Relaxed structures from a DFT study of interstitial H near the interface of Al2O3 on GaN(0001)

They can include metastable forms and reference structures, such as a clean host or a free molecule. Learned potentials proposed many of the starting structures, and made any amorphous part.

A periodic cell (Al52Ga75H5N75O79, charge -1), relaxed in r2SCAN:
286
Lattice="11.4785 0 0 -0.4415 11.47 0 -0.3313 -0.3754 23.6772" pbc="T T T"
N 7.869 5.524 0.001
N 0.797 10.085 0.027
N 8.74 2.462 0.08
N 2.531 4.006 0.088
N 10.956 4.783 0.135
N 6.963 8.569 0.149
N 6.54 0.18 0.195
N 0.326 1.693 0.196
N 4.754 6.263 0.174
N 3.913 9.369 0.197
N 1.692 7.059 0.258
N 10.053 7.836 0.282
N 9.174 10.878 0.252
Ga 5.145 1.485 0.636
Ga 7.357 3.76 0.641
Ga 2.15 2.193 0.708
Ga 2.546 10.63 0.744
Ga 8.312 0.725 0.814
Ga 10.454 3.005 0.797
Ga 4.327 4.46 0.776
Ga 1.228 5.239 0.819
Ga 9.577 6.009 0.804
Ga 6.561 6.764 0.775
Ga 3.491 7.575 0.832
Ga 0.348 8.357 0.835
Ga 5.677 9.855 0.85
Ga 10.97 11.337 0.796
Ga 8.69 9.088 0.883
N 5.105 1.43 2.577
N 7.411 3.818 2.588
N 8.352 0.636 2.707
N 2.085 2.207 2.674
N 10.457 2.965 2.741
N 4.334 4.467 2.731
N 6.528 6.818 2.732
N 2.536 10.612 2.705
N 10.972 11.368 2.736
N 1.229 5.258 2.755
N 9.626 6.026 2.75
N 3.447 7.565 2.765
N 0.36 8.328 2.769
N 8.733 9.078 2.804
N 5.66 9.906 2.78
Ga 3.413 0.937 3.321
Ga 7.843 5.523 3.342
Ga 6.536 0.313 3.395
Ga 0.324 1.706 3.359
Ga 8.604 2.455 3.394
Ga 5.726 3.138 3.364
Ga 2.568 3.972 3.363
Ga 10.93 4.732 3.388
Ga 4.772 6.257 3.36
Ga 1.68 7.042 3.396
Ga 10.066 7.801 3.392
Ga 6.95 8.601 3.406
Ga 3.891 9.373 3.372
Ga 0.803 10.109 3.403
Ga 9.197 10.872 3.383
H 6.933 1.977 4.011
N 3.429 0.939 5.294
N 0.353 1.692 5.323
N 2.528 3.989 5.328
N 10.941 4.753 5.347
N 7.845 5.51 5.306
N 4.752 6.301 5.319
N 1.661 7.044 5.347
N 10.062 7.807 5.345
N 3.86 9.355 5.328
N 9.184 10.881 5.342
N 6.507 0.138 5.372
N 8.774 2.478 5.377
N 5.599 3.267 5.358
N 6.967 8.579 5.354
N 0.784 10.106 5.35
Ga 5.197 1.454 5.948
Ga 4.292 4.52 5.948
Ga 6.53 6.787 5.946
Ga 11.387 -0.082 5.988
Ga 8.28 0.685 5.962
Ga 2.11 2.2 5.968
Ga 10.522 2.965 5.991
Ga 7.397 3.725 5.953
Ga 1.217 5.263 5.986
Ga 9.603 6.019 5.962
Ga 3.428 7.573 5.95
Ga 0.342 8.322 5.987
Ga 8.742 9.094 5.97
Ga 5.629 9.851 5.975
Ga 2.548 10.636 5.969
N 8.293 0.666 7.927
N 5.171 1.45 7.907
N 2.096 2.199 7.939
N 7.412 3.74 7.916
N 4.299 4.523 7.899
N 9.603 6.02 7.92
N 6.538 6.81 7.899
N 3.42 7.576 7.906
N 0.344 8.313 7.945
N 8.763 9.09 7.928
N 5.626 9.869 7.929
N 2.531 10.631 7.926
N -0.076 -0.096 7.951
N 10.526 2.953 7.961
N 1.211 5.262 7.966
Ga 8.737 2.451 8.538
Ga 5.627 3.237 8.502
Ga 2.562 3.979 8.547
Ga 4.764 6.306 8.495
Ga 6.977 8.611 8.518
Ga 3.857 9.363 8.544
Ga 6.508 0.2 8.552
Ga 3.423 0.933 8.583
Ga 0.351 1.668 8.629
Ga 10.901 4.75 8.582
Ga 7.839 5.525 8.558
Ga 1.674 7.056 8.575
Ga 10.062 7.787 8.582
Ga 0.789 10.085 8.608
Ga 9.191 10.879 8.577
N 5.626 3.256 10.437
N 4.778 6.326 10.421
N 6.484 0.251 10.508
N 3.396 0.926 10.544
N 8.737 2.452 10.485
N 2.594 3.975 10.513
N 7.812 5.534 10.526
N 10.068 7.753 10.541
N 6.989 8.665 10.454
N 3.848 9.377 10.489
N 9.216 10.886 10.528
N 0.344 1.634 10.632
N 10.872 4.746 10.562
N 1.695 7.03 10.565
N 0.8 10.02 10.578
Ga 7.389 3.718 11.047
Ga 1.22 5.217 11.005
Ga 10.472 2.928 11.139
Ga 4.372 4.56 11.067
Ga 6.509 6.869 11.072
Ga 3.485 7.59 11.09
Ga 8.772 9.11 11.09
Ga 5.631 9.924 11.057
Ga 8.277 0.669 11.175
Ga 5.143 1.523 11.17
Ga 2.121 2.213 11.204
Ga 0.337 8.239 11.249
Ga 2.535 10.614 11.207
Ga 9.532 6.021 11.274
Ga -0.513 11.271 11.295
H 8.31 0.61 12.71
O 1.101 5.03 12.839
O 6.58 7.384 12.839
O 7.313 3.374 12.876
O 4.765 4.781 12.917
O 3.876 7.512 12.894
O 9.073 8.965 12.922
O 5.337 9.998 12.878
O 4.784 1.94 12.951
O 1.835 2.455 13.046
O 10.394 3.005 13.083
O 9.032 6.134 13.138
O -0.249 10.707 13.092
O 2.557 10.841 13.095
O 0.224 7.857 13.165
Al 5.601 3.315 13.743
Al 8.139 7.675 13.661
Al 0.511 3.589 13.789
Al 5.293 8.384 13.805
Al 8.726 2.908 13.882
Al 4.023 6.07 13.919
Al 0.835 6.381 13.936
Al 4.17 10.897 13.935
Al 10.568 9.204 14.066
Al 1.131 11.146 14.3
Al 2.847 2.407 14.523
O 8.647 1.336 14.748
O -0.292 5.239 14.829
O 2.422 6.202 14.762
Al 9.338 5.74 14.915
O 6.964 8.624 14.853
O 5.529 0.474 15.013
O 4.119 3.603 15
O 4.25 9.424 14.972
O 5.08 6.859 15.062
O 9.648 7.63 15.102
O 0.412 0.794 15.156
O 3.037 0.755 15.225
O 6.646 2.983 15.228
O 8.973 4.02 15.183
O 0.712 9.637 15.232
O 9.439 10.249 15.214
Al 10.14 0.506 15.358
O 1.36 3.153 15.359
Al 7.018 1.179 15.59
O 7.525 5.944 15.651
Al 7.958 9.644 15.942
Al 6.499 7.321 16.124
Al 7.459 4.224 16.293
Al 4.492 0.847 16.503
Al 2.417 6.493 16.511
Al 0.624 1.972 16.625
Al -0.164 5.064 16.633
O 7.249 11.097 16.555
Al 4.347 3.966 16.731
Al 4.067 9.162 16.662
O 10.324 1.435 16.834
O 2.582 8.22 16.838
O 0.745 6.491 16.913
Al 0.977 9.114 16.889
O 9.725 5.833 16.953
Al 9.622 7.618 17.02
O 7.969 8.274 17.08
O 6.145 1.446 17.206
O 3.813 2.373 17.289
O 5.328 8.061 17.344
O 5.925 4.528 17.375
O 3.232 5.219 17.409
O 10.769 8.909 17.431
O -0.028 3.546 17.498
O 3.975 10.758 17.456
O 8.507 3.824 17.77
Al 9.573 2.469 18.017
Al 7.147 0.377 18.078
O 1.499 1.384 18.1
O 1.559 9.861 18.468
O 8.498 1.199 18.746
Al 9.062 5.369 18.691
Al 3.31 2.332 18.986
O 9.701 7.235 18.996
Al 5.069 7.683 19.06
Al 10.265 9.299 19.121
Al 1.526 -0.019 19.197
Al 5.894 4.652 19.212
O 5.903 10.804 19.248
O 2.129 3.684 19.328
O 8.673 10.125 19.334
O -0.636 11.019 19.297
Al 0.31 3.479 19.386
O 10.718 4.973 19.418
Al 2.932 5.321 19.376
O 4.645 6.019 19.409
O 3.745 8.819 19.407
Al 4.088 10.658 19.359
O 10.569 2.202 19.499
O 1.684 6.645 19.459
O 3.392 0.607 19.588
Al 1.948 8.45 19.649
Al 9.861 0.506 19.666
O 4.804 3.285 19.667
O 7.542 5.226 19.695
Al -0.188 6.669 19.81
O 6.493 8.101 19.931
Al 7.108 9.691 19.858
O 0.125 8.501 20.065
O 1.573 -0.284 21.118
O 6.74 2.109 21.306
O 0.54 3.641 21.307
O 3.052 5.133 21.301
O 3.97 10.623 21.315
O 9.322 0.631 21.393
O 3.387 2.289 21.524
O 5.811 4.791 21.505
O 10.784 6.316 21.548
O 2.045 8.654 21.468
Al 5.243 2.95 21.558
O 8.972 3.871 21.563
Al 7.611 5.152 21.647
O 7.242 9.767 21.623
Al 3.15 0.459 21.67
O 8.027 6.945 21.705
O 4.827 7.647 21.74
O 10.031 9.261 21.705
Al 0.48 9.592 21.764
Al 8.351 2.143 21.88
Al 2.235 3.648 21.885
Al 10.611 4.521 21.94
Al 6.631 8.081 21.894
Al 4.48 5.899 21.995
Al 3.666 9.009 22.026
Al 9.635 7.53 22.137
Al 8.772 10.478 22.122
H 6.244 -0.245 22.853
H -0.036 1.304 22.852
H 1.36 6.707 22.915
N 3.069 0.509 23.62
N 5.256 2.875 23.606

A periodic cell (Al52Ga75H5N75O79, charge -1), relaxed in r2SCAN:
286
Lattice="11.4785 0 0 -0.4415 11.47 0 -0.3313 -0.3754 23.6772" pbc="T T T"
N 8.669 2.512 0.035
N 7.854 5.521 0.036
N 0.773 10.115 0.047
N 0.445 1.714 0.056
N 2.532 4.031 0.09
N 6.946 8.553 0.147
N 10.941 4.745 0.155
N 4.743 6.277 0.172
N 3.906 9.379 0.199
N 9.135 10.8 0.232
N 6.593 0.191 0.268
N 1.674 7.069 0.265
N 10.051 7.812 0.29
Ga 5.198 1.482 0.672
Ga 2.19 2.204 0.687
Ga 7.344 3.757 0.654
Ga 2.528 10.64 0.745
Ga 10.454 2.867 0.786
Ga 4.31 4.481 0.755
Ga 1.202 5.24 0.814
Ga 9.583 5.981 0.811
Ga 6.55 6.762 0.775
Ga 3.474 7.585 0.822
Ga 0.333 8.386 0.836
Ga 5.682 9.857 0.829
Ga 10.888 11.443 0.805
Ga 8.431 0.77 0.886
Ga 8.68 9.058 0.874
H 10.106 1.247 1.444
N 5.181 1.454 2.67
N 2.107 2.21 2.667
N 7.399 3.738 2.671
N 4.309 4.498 2.72
N 6.531 6.796 2.738
N 2.55 10.628 2.715
N 8.26 0.694 2.831
N 10.52 3.044 2.783
N 1.237 5.281 2.757
N 9.61 6.037 2.765
N 3.441 7.572 2.762
N 0.358 8.335 2.776
N 8.723 9.101 2.807
N 5.649 9.86 2.771
N 10.987 11.357 2.779
Ga 3.427 0.947 3.337
Ga 5.648 3.222 3.33
Ga 6.498 0.192 3.376
Ga 0.337 1.708 3.355
Ga 8.744 2.493 3.37
Ga 2.546 3.981 3.357
Ga 10.949 4.788 3.409
Ga 7.843 5.504 3.359
Ga 4.764 6.281 3.359
Ga 1.678 7.055 3.395
Ga 10.058 7.821 3.39
Ga 6.961 8.58 3.405
Ga 3.875 9.366 3.37
Ga 0.81 10.111 3.412
Ga 9.187 10.902 3.394
N 6.509 0.187 5.336
N 3.422 0.944 5.306
N 0.349 1.701 5.329
N 8.74 2.481 5.341
N 5.645 3.231 5.3
N 2.54 3.989 5.325
N 7.849 5.524 5.32
N 4.76 6.296 5.318
N 10.064 7.818 5.349
N 3.869 9.362 5.329
N 10.947 4.772 5.371
N 1.668 7.05 5.35
N 6.968 8.594 5.355
N 0.792 10.106 5.365
N 9.187 10.886 5.356
Ga 4.315 4.504 5.925
Ga -0.084 -0.078 5.989
Ga 8.287 0.689 5.956
Ga 5.183 1.455 5.951
Ga 2.102 2.207 5.974
Ga 10.511 2.975 5.976
Ga 7.408 3.744 5.954
Ga 1.23 5.27 5.996
Ga 9.609 6.037 5.974
Ga 6.532 6.801 5.95
Ga 3.433 7.575 5.953
Ga 0.346 8.325 5.993
Ga 8.747 9.101 5.976
Ga 5.635 9.875 5.963
Ga 2.549 10.636 5.978
N 8.291 0.675 7.919
N 5.173 1.458 7.903
N 2.096 2.206 7.942
N 10.519 2.958 7.948
N 7.412 3.746 7.91
N 4.312 4.517 7.875
N 9.604 6.029 7.928
N 6.54 6.819 7.9
N 3.425 7.579 7.907
N 8.764 9.096 7.932
N 5.631 9.886 7.915
N 2.535 10.635 7.931
N -0.074 -0.09 7.954
N 1.219 5.266 7.972
N 0.346 8.316 7.951
Ga 8.737 2.457 8.54
Ga 5.633 3.24 8.507
Ga 2.571 3.983 8.545
Ga 4.767 6.306 8.489
Ga 6.978 8.622 8.517
Ga 3.863 9.369 8.543
Ga 6.511 0.209 8.555
Ga 3.422 0.938 8.586
Ga 0.348 1.675 8.628
Ga 10.904 4.754 8.58
Ga 7.841 5.534 8.561
Ga 1.677 7.062 8.581
Ga 10.065 7.795 8.591
Ga 0.79 10.089 8.612
Ga 9.193 10.886 8.576
N 5.628 3.26 10.436
N 4.778 6.326 10.414
N 6.484 0.256 10.507
N 3.397 0.931 10.544
N 8.738 2.458 10.483
N 2.599 3.981 10.51
N 7.812 5.539 10.526
N 10.068 7.759 10.547
N 6.986 8.672 10.452
N 3.851 9.38 10.485
N 9.215 10.892 10.527
N 0.344 1.641 10.63
N 10.873 4.75 10.56
N 1.695 7.035 10.568
N 0.8 10.024 10.58
Ga 1.222 5.221 11.007
Ga 10.473 2.933 11.143
Ga 7.39 3.725 11.05
Ga 4.374 4.564 11.071
Ga 6.508 6.875 11.071
Ga 3.487 7.592 11.088
Ga 8.771 9.116 11.093
Ga 5.63 9.929 11.063
Ga 8.278 0.674 11.178
Ga 5.144 1.527 11.171
Ga 2.121 2.218 11.205
Ga 2.536 10.617 11.206
Ga 9.533 6.026 11.279
Ga 0.337 8.244 11.257
Ga -0.513 11.275 11.297
H 8.309 0.618 12.712
O 1.098 5.035 12.84
O 6.578 7.391 12.836
O 4.785 1.947 12.947
O 7.312 3.377 12.876
O 4.766 4.788 12.916
O 3.873 7.514 12.891
O 9.068 8.969 12.923
O 5.33 10.004 12.88
O 1.833 2.462 13.044
O 10.392 3.009 13.084
O 9.031 6.138 13.139
O -0.254 10.709 13.092
O 2.551 10.839 13.091
O 0.221 7.859 13.168
Al 5.599 3.319 13.745
Al 8.135 7.679 13.665
Al 0.507 3.595 13.795
Al 5.289 8.389 13.808
Al 8.723 2.911 13.885
Al 4.018 6.073 13.921
Al 0.83 6.383 13.943
Al 4.16 10.901 13.941
Al 10.562 9.205 14.073
Al 1.126 11.146 14.302
Al 2.843 2.407 14.524
O 8.646 1.34 14.75
O -0.294 5.237 14.834
O 2.419 6.206 14.766
Al 9.334 5.746 14.922
O 6.958 8.63 14.852
O 5.527 0.478 15.011
O 4.115 3.607 14.994
O 4.242 9.426 14.973
O 5.077 6.865 15.058
O 9.644 7.637 15.104
O 3.037 0.75 15.214
O 0.407 0.796 15.158
O 6.644 2.985 15.227
O 8.969 4.025 15.184
O 0.703 9.639 15.237
O 9.432 10.251 15.214
Al 10.136 0.506 15.363
O 1.359 3.149 15.36
Al 7.016 1.182 15.593
O 7.517 5.949 15.645
Al 7.952 9.648 15.945
Al 6.493 7.326 16.126
Al 7.454 4.229 16.292
Al 4.491 0.847 16.502
Al 2.406 6.498 16.516
Al 0.619 1.972 16.631
Al -0.177 5.068 16.644
O 7.245 11.104 16.556
Al 4.339 3.97 16.727
Al 4.056 9.166 16.664
O 10.321 1.426 16.843
O 2.57 8.226 16.84
O 9.711 5.839 16.948
O 0.733 6.496 16.911
Al 0.966 9.122 16.899
Al 9.614 7.624 17.032
O 7.958 8.277 17.079
O 6.138 1.448 17.207
O 3.802 2.374 17.273
O 5.316 8.062 17.342
O 5.917 4.531 17.367
O 3.224 5.22 17.405
O 10.757 8.921 17.441
O -0.039 3.54 17.494
O 3.964 10.762 17.454
O 8.501 3.826 17.768
Al 9.571 2.471 18.019
Al 7.142 0.38 18.082
O 1.502 1.383 18.104
O 1.551 9.868 18.477
O 8.491 1.205 18.748
Al 9.048 5.372 18.694
Al 3.281 2.33 18.964
O 9.686 7.235 18.996
Al 5.056 7.685 19.059
Al 10.259 9.303 19.14
Al 1.523 -0.015 19.216
Al 5.879 4.654 19.203
O 5.896 10.797 19.238
O 2.111 3.685 19.324
O 8.663 10.128 19.328
O -0.64 11.023 19.328
Al 0.294 3.489 19.393
O 10.712 4.982 19.392
Al 2.925 5.316 19.379
O 4.635 6.022 19.408
O 3.734 8.822 19.408
Al 4.08 10.662 19.362
O 10.562 2.204 19.504
O 1.68 6.643 19.461
O 3.391 0.617 19.593
Al 9.849 0.509 19.678
O 4.767 3.305 19.656
O 7.523 5.226 19.692
Al 1.937 8.45 19.659
Al -0.197 6.667 19.814
Al 7.099 9.68 19.846
O 6.49 8.086 19.919
O 0.119 8.492 20.064
O 1.584 -0.272 21.138
O 6.699 2.11 21.262
O 0.527 3.655 21.305
O 3.043 5.135 21.3
O 3.971 10.626 21.315
O 9.284 0.625 21.394
O 3.381 2.298 21.544
O 8.954 3.877 21.549
O 5.797 4.79 21.518
O 10.767 6.3 21.547
O 2.034 8.663 21.477
Al 5.217 2.956 21.551
O 7.214 9.758 21.608
Al 3.167 0.466 21.69
Al 7.598 5.147 21.651
O 8.015 6.935 21.716
O 4.815 7.652 21.733
O 10.019 9.254 21.692
Al 0.47 9.61 21.792
Al 8.305 2.148 21.861
Al 2.22 3.657 21.887
Al 6.62 8.075 21.889
Al 10.592 4.505 21.97
Al 4.467 5.907 21.991
Al 3.658 9.017 22.027
Al 9.628 7.522 22.145
Al 8.744 10.463 22.117
H 0.151 1.324 22.714
H 6.316 -0.212 22.925
H 1.338 6.718 22.922
N 5.246 2.88 23.636
N 3.129 0.513 23.654

A periodic cell (Al52Ga75H5N75O79, charge +1), relaxed in r2SCAN:
286
Lattice="11.4785 0 0 -0.4415 11.47 0 -0.3313 -0.3754 23.6772" pbc="T T T"
N 0.79 10.095 0.035
N 8.706 2.495 0.112
N 2.504 4.013 0.068
N 10.939 4.791 0.114
N 6.958 8.574 0.144
N 6.54 0.192 0.236
N 0.321 1.697 0.192
N 4.741 6.275 0.156
N 1.678 7.069 0.244
N 3.904 9.377 0.183
N 10.039 7.842 0.284
N 9.148 10.907 0.285
Ga 7.278 3.808 0.485
Ga 5.147 1.494 0.648
Ga 2.153 2.202 0.684
Ga 10.459 3.021 0.749
Ga 4.28 4.487 0.731
Ga 2.541 10.633 0.734
Ga 8.299 0.754 0.836
Ga 1.21 5.252 0.788
Ga 9.569 6.014 0.778
Ga 6.541 6.776 0.754
Ga 3.476 7.585 0.805
Ga 0.339 8.363 0.823
Ga 5.664 9.843 0.82
Ga 10.966 11.34 0.79
Ga 8.679 9.091 0.87
H 7.795 3.012 2.449
N 7.224 3.848 2.538
N 5.198 1.443 2.65
N 2.142 2.205 2.661
N 10.55 2.965 2.722
N 4.275 4.507 2.698
N 1.218 5.269 2.735
N 9.616 6.001 2.736
N 6.531 6.787 2.72
N 3.439 7.57 2.745
N 2.545 10.623 2.703
N 10.962 11.371 2.74
N 8.309 0.69 2.784
N 0.355 8.328 2.761
N 8.724 9.071 2.797
N 5.659 9.867 2.76
Ga 3.447 0.926 3.338
Ga 5.553 3.217 3.333
Ga 6.508 0.189 3.381
Ga 0.433 1.672 3.362
Ga 2.534 3.988 3.36
Ga 10.952 4.761 3.399
Ga 7.856 5.53 3.354
Ga 4.758 6.28 3.351
Ga 1.679 7.047 3.389
Ga 10.069 7.791 3.385
Ga 6.953 8.568 3.403
Ga 3.875 9.359 3.367
Ga 0.809 10.101 3.402
Ga 9.208 10.823 3.402
Ga 9.067 2.214 3.592
N 6.53 0.177 5.323
N 3.436 0.93 5.296
N 0.36 1.685 5.319
N 5.652 3.217 5.279
N 2.545 3.978 5.316
N 10.952 4.74 5.346
N 7.858 5.498 5.294
N 4.766 6.284 5.302
N 1.671 7.037 5.335
N 10.07 7.794 5.333
N 6.974 8.578 5.343
N 3.874 9.352 5.317
N 0.792 10.098 5.343
N 9.194 10.87 5.346
N 8.779 2.442 5.412
Ga 4.319 4.499 5.93
Ga 6.535 6.785 5.949
Ga -0.074 -0.096 6.006
Ga 8.287 0.629 6.021
Ga 5.193 1.44 5.958
Ga 2.124 2.195 5.984
Ga 10.568 2.971 6.047
Ga 7.405 3.734 5.953
Ga 1.239 5.262 5.997
Ga 9.619 6.015 5.975
Ga 3.439 7.563 5.952
Ga 0.353 8.313 5.991
Ga 8.754 9.072 5.981
Ga 5.638 9.856 5.965
Ga 2.553 10.622 5.979
N 8.301 0.654 7.944
N 5.185 1.444 7.896
N 2.106 2.193 7.937
N 7.425 3.728 7.894
N 4.322 4.503 7.867
N 9.615 6.011 7.917
N 6.551 6.803 7.887
N 3.434 7.567 7.896
N 0.354 8.305 7.939
N 8.774 9.082 7.924
N 5.64 9.874 7.906
N 2.541 10.623 7.922
N -0.066 -0.101 7.954
N 10.537 2.946 7.975
N 1.226 5.254 7.961
Ga 5.643 3.228 8.51
Ga 4.777 6.295 8.49
Ga 6.986 8.607 8.519
Ga 3.87 9.356 8.545
Ga 6.512 0.192 8.574
Ga 3.432 0.924 8.592
Ga 8.746 2.444 8.558
Ga 2.58 3.972 8.551
Ga 10.917 4.751 8.601
Ga 7.85 5.52 8.564
Ga 1.687 7.052 8.581
Ga 10.075 7.78 8.593
Ga 0.801 10.074 8.621
Ga 9.209 10.865 8.598
Ga 0.367 1.656 8.654
N 5.641 3.251 10.43
N 4.789 6.318 10.408
N 6.997 8.66 10.446
N 6.493 0.245 10.511
N 3.406 0.922 10.542
N 8.747 2.447 10.488
N 2.608 3.971 10.507
N 7.822 5.528 10.519
N 10.077 7.749 10.541
N 3.86 9.371 10.48
N 9.226 10.881 10.534
N 0.356 1.631 10.638
N 10.884 4.742 10.565
N 1.705 7.027 10.559
N 0.809 10.016 10.58
Ga 1.235 5.214 11.012
Ga 7.399 3.716 11.057
Ga 4.386 4.555 11.071
Ga 6.517 6.864 11.074
Ga 3.497 7.583 11.089
Ga 8.78 9.104 11.098
Ga 5.64 9.915 11.065
Ga 8.286 0.663 11.188
Ga 5.154 1.519 11.175
Ga 2.135 2.211 11.218
Ga 10.483 2.925 11.152
Ga 2.546 10.608 11.213
Ga 9.541 6.018 11.283
Ga 0.347 8.235 11.258
Ga -0.502 11.267 11.309
H 8.319 0.606 12.72
O 1.112 5.035 12.84
O 6.588 7.386 12.834
O 4.795 1.945 12.941
O 7.322 3.372 12.876
O 4.782 4.785 12.909
O 3.884 7.504 12.889
O 9.079 8.966 12.924
O 5.342 9.993 12.876
O 1.836 2.462 13.052
O 10.398 3.009 13.083
O 9.035 6.134 13.133
O -0.243 10.715 13.099
O 2.563 10.843 13.093
O 0.23 7.86 13.162
Al 5.605 3.317 13.741
Al 8.144 7.677 13.666
Al 0.508 3.601 13.795
Al 5.298 8.38 13.807
Al 8.731 2.908 13.888
Al 4.029 6.063 13.921
Al 0.843 6.387 13.939
Al 4.174 10.892 13.933
Al 10.573 9.209 14.073
Al 1.137 11.152 14.311
Al 2.837 2.415 14.537
O 8.652 1.338 14.754
O -0.288 5.241 14.822
O 2.429 6.205 14.764
Al 9.342 5.74 14.912
O 6.965 8.626 14.853
O 5.531 0.475 15.006
O 4.112 3.619 14.987
O 4.25 9.421 14.968
O 5.084 6.858 15.062
O 9.652 7.629 15.099
O 0.414 0.794 15.178
O 3.035 0.758 15.223
O 6.645 2.987 15.225
O 8.979 4.021 15.187
O 0.715 9.636 15.232
O 9.44 10.25 15.218
Al 10.141 0.506 15.372
O 1.352 3.161 15.368
Al 7.019 1.182 15.586
O 7.533 5.95 15.649
Al 7.955 9.65 15.942
Al 6.501 7.324 16.126
Al 7.458 4.23 16.284
Al 4.494 0.849 16.492
Al 2.42 6.503 16.509
Al 0.616 1.984 16.635
Al -0.157 5.07 16.625
O 7.249 11.104 16.56
Al 4.339 3.976 16.718
Al 4.068 9.167 16.657
O 10.322 1.44 16.851
O 0.745 6.503 16.902
O 2.586 8.226 16.851
Al 0.977 9.112 16.888
O 9.732 5.834 16.96
Al 9.621 7.621 17.012
O 7.97 8.281 17.083
O 6.137 1.454 17.201
O 3.803 2.38 17.264
O 5.326 8.066 17.348
O 5.915 4.541 17.359
O 3.225 5.223 17.417
O 10.768 8.912 17.432
O -0.029 3.563 17.512
O 3.97 10.763 17.455
O 8.493 3.831 17.773
Al 9.551 2.47 18.025
Al 7.135 0.384 18.075
O 1.511 1.417 18.127
O 1.551 9.867 18.475
Al 9.056 5.375 18.683
O 8.479 1.203 18.766
Al 3.251 2.321 18.938
O 9.695 7.237 19.002
Al 5.063 7.693 19.059
Al 10.262 9.315 19.108
Al 1.522 -0.013 19.206
Al 5.876 4.654 19.181
O 2.114 3.694 19.347
O 5.895 10.815 19.251
O -0.639 11.034 19.3
Al 0.293 3.481 19.384
Al 2.916 5.332 19.365
O 4.636 6.028 19.425
O 3.739 8.826 19.431
O 8.675 10.137 19.367
Al 4.082 10.666 19.35
O 10.55 2.208 19.506
O 10.689 4.97 19.465
O 1.663 6.656 19.461
O 3.383 0.611 19.596
Al 1.935 8.458 19.649
Al 9.852 0.512 19.674
O 4.785 3.286 19.651
O 7.521 5.234 19.686
Al -0.202 6.68 19.813
O 6.486 8.116 19.937
Al 7.1 9.709 19.864
O 0.104 8.521 20.084
O 1.565 -0.27 21.137
O 6.712 2.106 21.35
O 0.518 3.626 21.311
O 3.033 5.143 21.299
O 3.972 10.638 21.326
O 9.315 0.648 21.417
O 3.375 2.292 21.533
Al 5.202 2.95 21.501
O 5.798 4.783 21.513
O 2.031 8.661 21.473
O 8.943 3.875 21.569
Al 7.594 5.169 21.598
O 10.782 6.334 21.561
O 7.226 9.783 21.638
Al 3.152 0.467 21.659
O 8.02 6.954 21.703
O 4.825 7.655 21.746
O 10.019 9.282 21.75
Al 2.217 3.651 21.849
Al 0.467 9.6 21.756
Al 8.338 2.149 21.872
Al 10.593 4.534 21.894
Al 6.623 8.09 21.876
Al 4.47 5.908 21.962
Al 3.659 9.017 22
Al 9.626 7.544 22.131
Al 8.755 10.493 22.136
H -0.027 1.298 22.847
H 6.255 -0.22 22.892
H 1.344 6.72 22.9
N 3.082 0.519 23.644
N 5.201 2.877 23.596
N 7.522 5.175 23.665
